Relaxed structures from a DFT study of the reaction Si-H + H2O → Si-OH + H2 of one molecule with one Si-H bond in silicon-rich hydrogenated amorphous silicon nitride (SiN:H) with 13% H (modelled as Si52N56H16)

They can include metastable forms, forms that only their symmetry keeps from distorting, and reference structures, such as a clean host or a free molecule. Many lattices were held, and may come from another functional. Learned potentials proposed many of the starting structures, and made any amorphous part.

A cell of the film with the gas or its products, at a minimum along the reaction's path (18 H, 56 N, 1 O and 52 Si atoms), relaxed in r2SCAN+rVV10:
127
Lattice="11.4863 -0.1544 0.0192 -0.1547 11.3908 0.1011 0.0189 0.1016 11.1727" pbc="T T T"
H 4.093 8.068 0.091
N 4.722 5.605 0.23
Si 7.356 6.914 0.175
Si 4.997 3.852 0.441
Si 2.067 3.249 0.556
H 7.649 5.577 0.72
N 8.905 10.468 0.766
N 1.472 1.656 0.946
Si 0.807 10.061 0.901
N 11.39 6.543 1.049
H 4.209 10.409 0.954
Si 4.701 7.15 1.093
Si 9.381 8.901 1.251
N 6.333 7.619 1.412
N 7.86 1.499 1.474
Si 10.384 5.231 1.71
N 11.041 9.026 1.682
Si 7.956 11.236 1.99
N 4.727 3.462 2.104
N 1.994 3.96 2.087
Si 4.844 10.818 2.234
Si 0.322 7.775 2.319
N 6.509 10.315 2.256
N 1.735 10.671 2.281
H 7.489 3.836 2.399
Si 1.759 0.962 2.588
H 8.194 5.416 2.58
Si 4.797 1.769 2.736
N 1.967 8.021 2.749
N 8.612 8.441 2.713
Si 6.904 8.67 2.689
N 9.128 5.722 2.839
Si 7.733 2.464 2.875
Si 0.478 4.19 2.893
Si 3.465 4.482 2.854
Si 3.357 6.902 2.892
H 8.725 11.223 3.246
N 3.216 1.445 3.529
Si 2.273 9.602 3.51
N 4.023 9.88 3.543
N 6.283 1.908 3.654
Si 9.299 7.191 3.729
N 11.02 7.219 3.784
N 0.493 1.049 3.88
N 9.131 2.352 3.883
Si 10.901 2.317 4.047
N 1.105 4.965 4.338
N 6.382 8.44 4.309
N 3.998 7.28 4.447
H 8.913 2.857 4.748
Si 4.766 8.828 4.685
H 6.614 5.876 4.761
Si 2.606 4.099 4.927
Si 0.377 6.414 4.902
N 1.374 9.902 5.058
Si 0.853 0.081 5.325
Si 3.133 1.855 5.258
Si 6.321 2.122 5.333
N 8.661 7.368 5.339
Si 6.961 7.181 5.391
N 10.941 2.829 5.729
H 6.813 3.489 5.658
N 1.6 7.277 5.691
H 7.296 1.145 5.873
N 4.748 1.756 5.913
Si 3.254 6.725 5.885
N 10.659 5.869 6.084
N 3.148 5.041 6.23
N 2.107 0.875 6.288
N 10.937 -0.049 6.445
Si 1.11 8.729 6.388
N 4.621 9.195 6.378
Si 11.213 4.339 6.663
Si 9.792 7.264 6.662
H 5.077 10.049 6.701
N 10.882 8.601 6.846
Si 10.751 1.61 6.919
N 6.375 7.164 7.051
Si 4.717 7.719 7.314
Si 1.876 5.135 7.424
H 7.708 -0.022 7.622
Si 4.947 1.438 7.607
H 10.349 4.192 7.836
H 8.371 4.333 7.764
Si 10.748 10.063 7.83
Si 1.994 1.316 8.008
N 9.463 1.913 8.043
N 1.894 8.73 7.999
H 4.919 11.388 7.976
N 0.495 2.154 8.075
N 6.428 2.203 8.153
N 7.563 4.759 8.213
N 8.979 7.241 8.215
Si 7.885 1.243 8.347
N 3.531 2.091 8.296
Si 7.421 6.492 8.295
Si 2.301 7.104 8.592
N 2.113 4.245 8.87
N 4.919 4.551 8.91
N 4.054 7.271 8.909
Si 6.418 3.734 8.975
Si 1.227 9.928 9.101
Si 3.568 3.51 9.228
N 9.563 9.953 9.181
Si 10.746 2.263 9.255
N 1.858 0.191 9.382
Si 9.611 8.169 9.595
O 5.983 9.744 9.595
Si 5.007 6.106 9.74
N 6.621 6.742 9.793
N 1.227 6.464 9.878
N 8.046 0.96 10.044
N 10.958 3.776 10.025
Si 1.052 4.708 10.133
H 6.275 10.548 10.054
H 8.946 5.28 10.237
H 5.293 9.358 10.157
N 10.76 0.963 10.375
Si 9.255 11.244 10.406
Si 0.207 7.603 10.627
N 6.47 3.35 10.743
N 1.15 9.113 10.679
Si 0.885 0.675 10.851
N 3.616 3.213 10.916
Si 9.55 4.169 11.003
Si 7.872 2.361 11.118
N 8.781 7.982 11.114

A cell of the film with the gas or its products, at a minimum along the reaction's path (18 H, 56 N, 1 O and 52 Si atoms), relaxed in r2SCAN+rVV10:
127
Lattice="11.4863 -0.1544 0.0192 -0.1547 11.3908 0.1011 0.0189 0.1016 11.1727" pbc="T T T"
Si 7.338 6.924 0.249
H 4.097 8.097 0.155
N 4.71 5.629 0.304
Si 4.984 3.879 0.53
Si 2.048 3.264 0.645
H 7.625 5.574 0.767
N 8.867 10.469 0.806
N 1.472 1.664 1.023
Si 0.792 10.079 0.986
H 4.159 10.452 1.034
N 11.37 6.569 1.123
Si 4.682 7.176 1.161
Si 9.36 8.917 1.323
N 7.748 1.483 1.539
N 6.321 7.61 1.494
Si 10.368 5.257 1.779
N 11.018 9.049 1.764
Si 7.894 11.222 2.012
N 4.728 3.479 2.196
N 1.963 3.934 2.196
N 6.467 10.296 2.318
Si 4.816 10.825 2.313
Si 0.299 7.796 2.397
N 1.716 10.689 2.368
H 7.731 3.798 2.58
H 8.168 5.482 2.617
Si 1.77 0.982 2.677
Si 4.824 1.779 2.83
N 1.944 8.034 2.823
N 8.591 8.454 2.786
Si 6.879 8.665 2.763
Si 3.443 4.485 2.94
N 9.107 5.747 2.902
Si 7.776 2.397 2.994
Si 0.44 4.211 2.982
Si 3.331 6.904 2.952
H 8.681 11.152 3.243
N 3.241 1.447 3.619
Si 2.253 9.612 3.589
N 4 9.878 3.614
N 6.299 1.929 3.779
Si 9.281 7.209 3.804
N 9.168 2.034 3.944
N 11.002 7.23 3.861
N 0.528 1.089 3.979
Si 10.883 2.326 4.149
N 1.084 4.969 4.425
N 6.354 8.434 4.379
N 3.98 7.258 4.506
H 8.912 1.273 4.583
Si 4.734 8.816 4.75
H 6.599 5.878 4.837
Si 2.59 4.088 5.012
Si 0.36 6.425 4.981
N 1.361 9.92 5.137
Si 0.86 0.106 5.411
Si 3.152 1.838 5.353
Si 6.286 2.272 5.448
N 8.64 7.377 5.411
H 7.832 10.275 5.44
Si 6.941 7.182 5.46
H 6.53 3.706 5.732
H 8.477 10.523 5.725
N 10.945 2.85 5.821
N 1.585 7.29 5.763
Si 3.232 6.711 5.945
H 7.401 1.473 6.003
N 4.768 1.696 6.03
N 10.641 5.891 6.164
N 3.115 5.034 6.316
N 2.112 0.879 6.386
N 4.552 9.164 6.427
N 10.932 -0.018 6.52
Si 1.095 8.744 6.459
Si 11.184 4.362 6.747
Si 9.773 7.286 6.733
H 4.806 10.076 6.813
N 10.862 8.626 6.912
Si 10.754 1.641 7.011
N 6.354 7.18 7.121
Si 4.68 7.698 7.366
Si 1.844 5.147 7.508
H 7.705 0.046 7.66
Si 4.937 1.477 7.734
H 8.345 4.365 7.842
H 10.327 4.219 7.925
Si 10.728 10.085 7.9
Si 1.994 1.336 8.098
N 9.466 1.942 8.129
N 1.865 8.746 8.075
N 0.496 2.168 8.17
N 6.414 2.251 8.238
O 4.883 11.277 8.226
N 7.55 4.794 8.31
N 8.96 7.267 8.286
Si 7.877 1.287 8.42
N 3.518 2.136 8.388
Si 7.401 6.521 8.369
Si 2.274 7.119 8.666
N 2.089 4.273 8.962
N 4.901 4.589 8.991
N 4.026 7.294 8.973
H 4.452 11.004 9.049
Si 6.4 3.772 9.064
Si 1.204 9.944 9.179
N 9.532 9.971 9.239
Si 10.74 2.275 9.345
Si 3.55 3.554 9.32
N 1.875 0.198 9.464
Si 9.596 8.188 9.666
Si 4.983 6.146 9.818
N 6.595 6.81 9.86
N 1.205 6.486 9.959
N 8.045 1 10.11
N 10.945 3.784 10.121
Si 1.031 4.732 10.226
H 8.934 5.282 10.318
N 10.758 0.963 10.451
Si 9.233 11.266 10.464
Si 0.187 7.627 10.703
N 6.452 3.383 10.825
N 1.127 9.134 10.758
Si 0.883 0.685 10.933
N 3.6 3.247 11.006
Si 9.532 4.174 11.095
Si 7.836 2.37 11.202
N 8.763 7.992 11.185

A cell of the film after the reaction, with the volatile product taken out (16 H, 56 N, 1 O and 52 Si atoms), relaxed in r2SCAN+rVV10:
125
Lattice="11.4863 -0.1544 0.0192 -0.1547 11.3908 0.1011 0.0189 0.1016 11.1727" pbc="T T T"
H 4.104 8.096 0.154
N 4.71 5.626 0.303
Si 7.339 6.922 0.252
Si 4.984 3.876 0.527
Si 2.049 3.264 0.644
H 7.63 5.573 0.768
N 8.873 10.475 0.816
N 1.472 1.665 1.024
Si 0.792 10.08 0.986
H 4.147 10.45 1.03
N 11.37 6.568 1.123
Si 4.683 7.173 1.162
Si 9.361 8.918 1.325
N 7.748 1.482 1.538
N 6.323 7.602 1.501
Si 10.366 5.258 1.782
N 11.019 9.048 1.763
Si 7.887 11.221 2.016
N 4.727 3.478 2.194
N 1.963 3.938 2.193
N 6.459 10.292 2.302
Si 4.81 10.823 2.306
Si 0.301 7.795 2.396
N 1.715 10.689 2.368
H 7.727 3.799 2.575
H 8.168 5.487 2.623
Si 1.768 0.982 2.677
Si 4.821 1.778 2.826
N 1.946 8.034 2.822
N 8.591 8.456 2.786
Si 6.878 8.667 2.764
Si 3.443 4.485 2.939
N 9.108 5.75 2.908
Si 7.773 2.4 2.991
Si 0.44 4.214 2.981
Si 3.333 6.905 2.952
H 8.65 11.147 3.267
N 3.239 1.447 3.618
Si 2.252 9.613 3.588
N 3.998 9.88 3.613
N 6.296 1.927 3.774
Si 9.283 7.215 3.806
N 9.167 2.042 3.942
N 11.004 7.232 3.862
N 0.525 1.09 3.978
Si 10.884 2.329 4.147
N 1.084 4.97 4.425
N 6.358 8.451 4.385
N 3.985 7.261 4.505
H 8.912 1.286 4.587
H 6.611 5.894 4.839
Si 4.735 8.822 4.75
Si 2.591 4.087 5.011
Si 0.361 6.426 4.981
N 1.359 9.92 5.136
Si 0.855 0.105 5.409
Si 3.15 1.835 5.353
Si 6.288 2.253 5.446
N 8.646 7.398 5.415
Si 6.947 7.2 5.465
H 6.551 3.682 5.739
N 10.944 2.85 5.82
N 1.588 7.291 5.763
Si 3.235 6.712 5.944
H 7.395 1.432 5.99
N 4.767 1.685 6.03
N 10.64 5.893 6.163
N 3.116 5.035 6.315
N 2.107 0.878 6.385
N 4.546 9.166 6.428
N 10.923 -0.02 6.516
Si 1.098 8.745 6.461
Si 11.184 4.362 6.745
Si 9.777 7.289 6.736
H 4.804 10.076 6.814
N 10.868 8.625 6.917
Si 10.751 1.639 7.009
N 6.358 7.189 7.125
Si 4.681 7.7 7.366
Si 1.844 5.149 7.507
H 7.715 0.041 7.651
Si 4.936 1.473 7.735
H 8.345 4.366 7.839
H 10.327 4.219 7.924
Si 10.728 10.086 7.9
Si 1.992 1.335 8.096
N 9.464 1.942 8.128
N 1.869 8.748 8.077
N 0.494 2.166 8.168
N 6.417 2.246 8.232
O 4.882 11.276 8.237
N 7.549 4.794 8.307
N 8.962 7.266 8.288
Si 7.879 1.282 8.418
N 3.517 2.137 8.384
Si 7.403 6.522 8.37
Si 2.275 7.12 8.667
N 2.088 4.273 8.96
N 4.902 4.587 8.989
N 4.027 7.293 8.973
Si 6.4 3.77 9.06
H 4.452 11.01 9.063
Si 1.205 9.946 9.179
N 9.534 9.97 9.243
Si 10.739 2.275 9.344
Si 3.549 3.554 9.317
N 1.876 0.2 9.466
Si 9.597 8.188 9.669
Si 4.985 6.144 9.818
N 6.596 6.809 9.862
N 1.205 6.486 9.959
N 8.045 0.995 10.108
N 10.945 3.785 10.121
Si 1.031 4.732 10.225
H 8.932 5.278 10.317
N 10.758 0.964 10.451
Si 9.235 11.265 10.468
Si 0.188 7.627 10.704
N 6.452 3.38 10.822
N 1.128 9.135 10.758
Si 0.882 0.687 10.933
N 3.599 3.246 11.003
Si 9.531 4.173 11.095
Si 7.836 2.367 11.2
N 8.762 7.995 11.187

A cell of the film after the reaction, with the volatile product taken out (16 H, 56 N, 1 O and 52 Si atoms), relaxed in r2SCAN+rVV10:
125
Lattice="11.4863 -0.1544 0.0192 -0.1547 11.3908 0.1011 0.0189 0.1016 11.1727" pbc="T T T"
H 4.123 8.089 0.171
N 4.739 5.623 0.32
Si 7.36 6.926 0.262
Si 5.014 3.871 0.536
Si 2.079 3.257 0.65
H 7.647 5.574 0.769
N 8.901 10.471 0.83
N 1.5 1.658 1.035
Si 0.82 10.07 0.99
N -0.086 6.712 1.111
H 4.176 10.429 1.056
Si 4.71 7.172 1.177
Si 9.388 8.915 1.336
N 7.792 1.485 1.546
N 6.349 7.607 1.517
Si 10.39 5.249 1.783
N 11.048 9.037 1.769
Si 7.926 11.226 2.036
N 4.751 3.477 2.203
N 1.991 3.944 2.194
N 6.493 10.301 2.331
Si 4.841 10.828 2.317
Si 0.328 7.785 2.404
N 1.74 10.679 2.378
H 7.726 3.805 2.554
H 8.194 5.471 2.63
Si 1.795 0.974 2.686
Si 4.846 1.779 2.837
N 1.974 8.024 2.837
N 8.618 8.454 2.8
Si 6.907 8.674 2.778
Si 3.469 4.48 2.948
N 9.133 5.745 2.908
Si 7.796 2.411 2.991
Si 0.465 4.202 2.982
Si 3.366 6.901 2.973
H 8.693 11.161 3.285
N 3.261 1.447 3.625
Si 2.279 9.603 3.595
N 4.023 9.888 3.639
N 6.324 1.934 3.776
Si 9.307 7.205 3.811
N 11.027 7.226 3.87
N 0.552 1.077 3.99
N 9.184 2.079 3.961
Si 10.91 2.319 4.155
N 1.102 4.962 4.428
N 6.391 8.454 4.407
N 4.007 7.28 4.532
H 8.889 1.428 4.697
H 6.616 5.887 4.846
Si 4.778 8.835 4.76
Si 2.606 4.085 5.016
Si 0.376 6.413 4.987
N 1.403 9.908 5.158
Si 0.891 0.099 5.425
Si 3.173 1.847 5.36
Si 6.318 2.255 5.448
N 8.666 7.377 5.422
Si 6.968 7.188 5.469
H 6.655 3.668 5.741
N 10.976 2.834 5.829
N 1.6 7.279 5.77
H 7.392 1.385 5.99
N 4.783 1.746 6.026
Si 3.249 6.713 5.961
N 10.66 5.879 6.173
N 3.142 5.035 6.316
N 2.151 0.864 6.397
N 10.963 -0.033 6.533
Si 1.097 8.726 6.467
N 4.642 9.245 6.474
H 3.745 9.719 6.633
Si 9.793 7.274 6.747
Si 11.209 4.348 6.754
N 10.882 8.612 6.931
Si 10.79 1.627 7.024
N 6.361 7.209 7.121
Si 4.694 7.701 7.396
Si 1.872 5.133 7.513
H 5.14 10.591 7.508
H 7.764 0.035 7.659
Si 4.983 1.44 7.727
H 8.367 4.39 7.843
H 10.351 4.209 7.932
Si 10.76 10.077 7.918
Si 2.037 1.324 8.116
N 9.5 1.933 8.137
N 1.918 8.748 8.061
N 0.533 2.16 8.179
N 6.455 2.248 8.235
O 4.966 11.269 8.203
N 7.56 4.809 8.301
N 8.972 7.271 8.294
Si 7.908 1.277 8.428
N 3.566 2.109 8.402
Si 7.411 6.534 8.378
Si 2.299 7.108 8.669
N 2.126 4.26 8.965
N 4.929 4.583 9.001
N 4.046 7.283 8.991
Si 6.429 3.766 9.061
Si 1.247 9.941 9.188
Si 3.586 3.532 9.323
N 9.567 9.967 9.259
Si 10.773 2.267 9.352
N 1.88 0.195 9.478
Si 9.619 8.185 9.68
Si 5.007 6.135 9.835
N 6.612 6.818 9.871
N 1.226 6.477 9.957
N 8.076 0.993 10.118
N 10.974 3.781 10.123
Si 1.062 4.72 10.226
H 8.958 5.277 10.317
N 10.784 0.965 10.468
Si 9.261 11.265 10.482
Si 0.212 7.616 10.71
N 6.483 3.38 10.828
N 1.157 9.121 10.761
Si 0.907 0.679 10.942
N 3.629 3.241 11.013
Si 9.558 4.169 11.093
Si 7.865 2.365 11.204
N 8.786 7.993 11.198

A cell of the film with the gas or its products, at a minimum along the reaction's path (18 H, 56 N, 1 O and 52 Si atoms), relaxed in r2SCAN+rVV10:
127
Lattice="11.2671 -0.0066 -0.0688 -0.0067 11.2445 -0.048 -0.0685 -0.0476 11.0235" pbc="T T T"
H 0.398 4.408 0.056
Si 9.182 6.764 0.142
H 5.384 8.734 0.257
Si 2.027 0.187 0.564
H 0.577 0.445 0.576
H 9.563 1.288 0.551
N 2.815 1.692 0.599
N 4.844 5.954 0.59
Si 2.314 7.453 0.619
Si 3.494 4.828 0.743
N 7.711 6.034 0.712
Si 0.159 8.47 0.795
Si 8.146 1.159 0.921
O 9.674 4.103 0.942
H 8.812 3.619 1.099
H 10.211 10.845 1.146
H 10.396 3.569 1.315
N 7.487 2.71 1.359
N 2.254 5.866 1.389
N 5.076 0.801 1.502
N 10.054 7.608 1.467
N 3.552 8.239 1.718
N 4.092 3.646 1.925
Si 4.75 7.035 1.948
Si 3.802 1.929 2.007
N 2.323 10.606 2.01
H 0.422 3.812 2.123
N 10.425 10.861 2.147
N 7.747 0.216 2.281
Si 0.674 10.022 2.346
Si 7.28 6.023 2.379
N 6.308 7.462 2.399
Si 6.088 0.306 2.762
Si 3.567 9.603 2.812
N 6.55 4.577 3.039
Si 7.295 2.993 3.114
Si 2.479 5.984 3.104
N 5.389 10.018 3.146
Si 9.01 10.731 3.084
Si 9.426 7.729 3.185
Si 4.855 4.497 3.293
N 4.188 6.073 3.289
N 8.348 9.127 3.344
N 8.614 6.219 3.352
Si 6.608 8.749 3.475
Si 0.511 3.889 3.589
H 0.655 9.336 3.62
N 3.327 1.546 3.718
N 6.137 1.788 3.748
N 2.066 4.503 3.845
H 1.157 0 3.991
N 1.657 7.159 4.02
N 8.798 3.194 4.075
N 0.258 2.334 4.248
N 10.823 5.067 4.298
Si 1.686 1.286 4.415
Si 9.11 4.936 4.411
N 9.385 0.375 4.565
N 10.377 7.741 4.658
Si 4.759 2.059 4.759
N 4.527 3.772 4.829
Si 2.337 8.582 4.826
Si 9.943 1.976 4.921
Si 0.294 6.527 4.914
H 5.668 7.313 5.009
N 6.325 8.092 5.006
Si 2.921 4.3 5.334
H 8.558 5.235 5.749
N 1.057 9.479 5.76
Si 9.006 10.573 5.848
Si 10.588 8.889 5.957
N 7.233 10.509 6.033
N 1.822 1.122 6.117
N 3.346 7.856 6.115
N 5.091 1.37 6.348
H 7.644 1.777 6.251
Si 6.406 9.021 6.427
N 0.895 6.508 6.518
Si 2.657 6.305 6.599
H 10.375 4.54 6.728
Si 6.709 0.776 6.813
N 10.228 1.98 6.787
Si 2.147 2.717 6.781
Si 1.652 10.779 6.756
H 8.023 7.443 6.957
Si 4.153 8.928 7.224
N 3.19 10.362 7.448
Si 10.183 0.314 7.542
Si 4.225 2.308 7.548
N 7.401 8.081 7.457
N 10.325 8.241 7.633
Si 10.699 3.453 7.651
H 7.504 3.476 7.922
N 1.172 3.452 8.02
N 0.467 10.904 8.026
H 5.092 3.384 8.08
Si 0.36 7.128 8.055
N 2.925 5.931 8.285
H 5.787 5.968 8.578
N 1.54 8.241 8.647
N 4.262 8.274 8.839
N 9.145 10.762 8.768
N 3.356 1.516 8.865
Si 7.829 0.635 9.032
Si 1.826 4.766 8.992
Si 3.432 11.067 8.994
Si 8.239 2.963 9.121
N 9.826 3.7 9.143
Si 7.147 7.78 9.097
Si 9.629 9.066 9.114
N 0.391 5.787 9.202
N 6.496 6.187 9.278
Si 2.885 7.391 9.317
Si 0.956 9.733 9.271
N 4.925 10.739 9.746
N 8.634 7.918 9.941
Si 5.411 9.069 9.862
N 2.234 10.506 10.1
Si 10.49 4.961 10.233
N 10.935 9.262 10.247
Si 3.487 2.469 10.28
N 2.871 4.074 10.275
N 5.221 2.335 10.454
N 7.203 0.404 10.656
Si 6.264 5.501 10.814
Si 5.528 0.68 10.874
Si 6.62 3.277 10.866

A cell of the film with the gas or its products, at a minimum along the reaction's path (18 H, 56 N, 1 O and 52 Si atoms), relaxed in r2SCAN+rVV10:
127
Lattice="11.2671 -0.0066 -0.0688 -0.0067 11.2445 -0.048 -0.0685 -0.0476 11.0235" pbc="T T T"
H 0.682 2.383 0.107
Si 9.109 6.86 0.192
H 11.109 4.46 0.263
H 5.346 8.778 0.299
Si 2.069 0.141 0.639
H 9.564 1.295 0.607
N 4.811 5.972 0.624
N 2.77 1.699 0.656
Si 2.292 7.483 0.659
H 0.619 0.24 0.77
Si 3.457 4.847 0.782
N 7.693 6.057 0.77
Si 0.145 8.519 0.838
Si 8.149 1.219 0.971
H 10.193 10.919 1.212
N 7.488 2.756 1.397
N 2.209 5.888 1.41
N 5.05 0.821 1.538
N 10.033 7.646 1.504
N 3.533 8.246 1.766
N 4.061 3.664 1.957
Si 4.719 7.041 1.993
Si 3.778 1.945 2.054
N 2.378 10.606 2.092
H 0.035 3.933 2.169
N 10.405 10.875 2.212
N 7.726 0.247 2.317
Si 7.254 6.042 2.436
Si 0.683 10.082 2.371
N 6.275 7.474 2.451
Si 6.071 0.337 2.797
Si 3.577 9.596 2.883
Si 7.286 3.028 3.128
N 6.517 4.607 3.086
Si 2.423 5.992 3.128
Si 8.981 10.758 3.128
Si 9.403 7.758 3.234
N 5.379 10.041 3.193
Si 4.821 4.514 3.327
N 4.136 6.08 3.322
N 8.603 6.238 3.39
N 8.32 9.15 3.383
Si 6.586 8.77 3.518
Si 0.391 3.928 3.598
H 0.665 9.348 3.626
N 3.298 1.571 3.761
N 6.11 1.823 3.779
N 1.982 4.498 3.824
H 1.126 0.036 4.009
N 8.764 3.23 4.132
N 1.619 7.157 4.079
N 0.216 2.36 4.268
Si 1.648 1.326 4.445
N 10.773 5.088 4.423
Si 9.059 4.966 4.485
N 9.344 0.404 4.611
N 10.345 7.773 4.711
Si 4.732 2.089 4.793
Si 9.906 2.005 4.947
N 4.469 3.798 4.858
Si 2.312 8.591 4.864
Si 0.252 6.552 4.985
H 5.648 7.334 5.058
N 6.305 8.114 5.05
Si 2.844 4.307 5.324
H 8.456 5.277 5.798
N 1.034 9.497 5.797
Si 8.979 10.613 5.901
Si 10.562 8.925 6.005
N 1.777 1.144 6.148
N 7.204 10.541 6.087
N 3.315 7.865 6.162
H 7.616 1.807 6.285
N 5.062 1.415 6.391
Si 6.378 9.05 6.468
Si 2.619 6.316 6.633
N 0.857 6.538 6.588
N 10.197 2.024 6.82
Si 2.1 2.743 6.801
H 10.301 4.609 6.753
Si 1.627 10.8 6.787
Si 6.679 0.813 6.856
H 7.994 7.472 7.007
Si 4.125 8.948 7.258
N 7.37 8.111 7.501
N 3.168 10.389 7.477
Si 10.17 0.357 7.587
Si 4.179 2.348 7.583
Si 10.652 3.511 7.644
N 10.291 8.273 7.692
H 7.421 3.526 7.932
N 1.123 3.528 8.012
H 5.026 3.438 8.119
Si 0.339 7.18 8.111
N 0.446 10.92 8.055
N 2.894 5.957 8.328
H 5.807 5.984 8.619
N 1.519 8.277 8.699
N 9.123 10.815 8.807
N 3.323 1.547 8.902
N 4.238 8.305 8.878
Si 1.81 4.784 9.023
Si 3.415 11.098 9.022
Si 7.806 0.685 9.074
Si 8.155 3.025 9.134
N 9.742 3.799 9.135
Si 7.107 7.831 9.141
Si 9.602 9.128 9.166
N 0.388 5.825 9.294
N 6.492 6.224 9.335
Si 0.935 9.777 9.316
Si 2.866 7.421 9.36
N 4.912 10.785 9.776
Si 5.377 9.112 9.903
N 8.58 8.008 10.005
H 10.724 2.559 10.065
N 2.235 10.518 10.14
Si 10.367 5.118 10.169
Si 3.452 2.48 10.328
N 2.8 4.078 10.328
N 10.913 9.301 10.289
O 0.109 1.899 10.428
N 5.19 2.38 10.506
N 7.191 0.467 10.698
Si 5.516 0.725 10.913
Si 6.616 3.31 10.941
Si 6.243 5.523 10.864

A cell of the film with the gas or its products, at a minimum along the reaction's path (18 H, 56 N, 1 O and 52 Si atoms), relaxed in r2SCAN+rVV10:
127
Lattice="11.2671 -0.0066 -0.0688 -0.0067 11.2445 -0.048 -0.0685 -0.0476 11.0235" pbc="T T T"
O 11.244 4.199 0.141
H 10.975 3.276 0.219
Si 9.123 6.826 0.193
H 5.36 8.775 0.305
Si 2.034 0.202 0.63
H 9.572 1.319 0.6
N 2.791 1.722 0.645
N 4.814 5.985 0.636
H 0.582 0.409 0.707
Si 2.295 7.491 0.665
Si 3.46 4.86 0.787
N 7.692 6.059 0.778
Si 0.142 8.509 0.84
Si 8.149 1.235 0.971
H 10.183 10.851 1.197
N 7.501 2.771 1.4
N 2.224 5.906 1.422
N 5.055 0.837 1.543
N 10.033 7.635 1.502
N 3.532 8.271 1.765
N 4.064 3.679 1.967
Si 4.715 7.057 2.001
Si 3.779 1.963 2.054
N 2.329 10.629 2.071
H 0.01 3.954 2.224
N 10.401 10.873 2.197
N 7.732 0.262 2.314
Si 7.25 6.052 2.442
Si 0.665 10.06 2.392
N 6.272 7.486 2.455
Si 6.074 0.351 2.801
Si 3.561 9.628 2.868
Si 7.29 3.042 3.135
N 6.515 4.615 3.095
Si 2.424 6 3.139
Si 8.98 10.761 3.123
Si 9.4 7.762 3.232
N 5.376 10.058 3.191
Si 4.82 4.527 3.338
N 4.138 6.096 3.335
N 8.595 6.247 3.401
N 8.317 9.157 3.378
Si 6.58 8.782 3.519
Si 0.389 3.94 3.625
H 0.652 9.356 3.657
N 3.299 1.577 3.762
N 6.115 1.835 3.785
N 1.983 4.512 3.846
H 1.125 0.046 4.021
N 8.766 3.238 4.14
N 1.622 7.175 4.079
N 0.219 2.369 4.295
N 10.771 5.111 4.432
Si 1.65 1.334 4.456
Si 9.061 4.977 4.495
N 9.347 0.404 4.605
N 10.347 7.79 4.704
Si 4.732 2.098 4.796
Si 9.906 2.006 4.95
N 4.467 3.806 4.868
Si 2.315 8.603 4.87
Si 0.254 6.569 4.982
H 5.647 7.339 5.055
N 6.297 8.124 5.051
Si 2.845 4.32 5.343
H 8.46 5.28 5.812
N 1.036 9.506 5.802
Si 8.97 10.609 5.89
Si 10.561 8.934 6.004
N 7.197 10.542 6.08
N 1.787 1.152 6.159
N 3.316 7.877 6.168
H 7.617 1.801 6.284
N 5.061 1.423 6.394
Si 6.375 9.052 6.472
Si 2.616 6.328 6.643
N 0.857 6.554 6.585
H 10.4 4.567 6.652
N 10.19 2.009 6.815
Si 2.095 2.751 6.82
Si 1.63 10.808 6.793
Si 6.676 0.813 6.855
H 7.995 7.477 7.006
Si 4.125 8.956 7.269
N 7.372 8.115 7.503
N 3.167 10.396 7.493
Si 10.157 0.348 7.575
Si 4.178 2.358 7.586
Si 10.641 3.508 7.615
N 10.294 8.284 7.69
H 7.298 3.469 7.93
N 1.109 3.493 8.062
H 5.017 3.453 8.12
Si 0.339 7.187 8.109
N 0.438 10.923 8.054
N 2.876 5.961 8.336
H 5.793 5.99 8.629
N 1.519 8.283 8.706
N 9.125 10.818 8.813
N 3.331 1.558 8.912
N 4.238 8.307 8.887
N 9.65 3.878 9.007
Si 1.793 4.784 9.05
Si 3.414 11.109 9.037
Si 7.802 0.688 9.069
Si 8.123 3.035 9.099
Si 7.114 7.827 9.144
Si 9.602 9.123 9.167
N 0.364 5.837 9.277
N 6.485 6.227 9.34
Si 0.933 9.778 9.316
Si 2.864 7.423 9.367
H 0.289 1.89 9.781
N 4.909 10.785 9.794
Si 5.383 9.112 9.911
N 8.596 7.983 10
H 11.043 1.48 10.079
Si 10.339 5.077 10.093
N 2.21 10.553 10.143
Si 3.478 2.504 10.331
N 2.844 4.102 10.319
N 10.911 9.312 10.296
N 5.211 2.385 10.503
N 7.2 0.473 10.7
Si 5.521 0.731 10.92
Si 6.628 3.323 10.938
Si 6.239 5.533 10.873
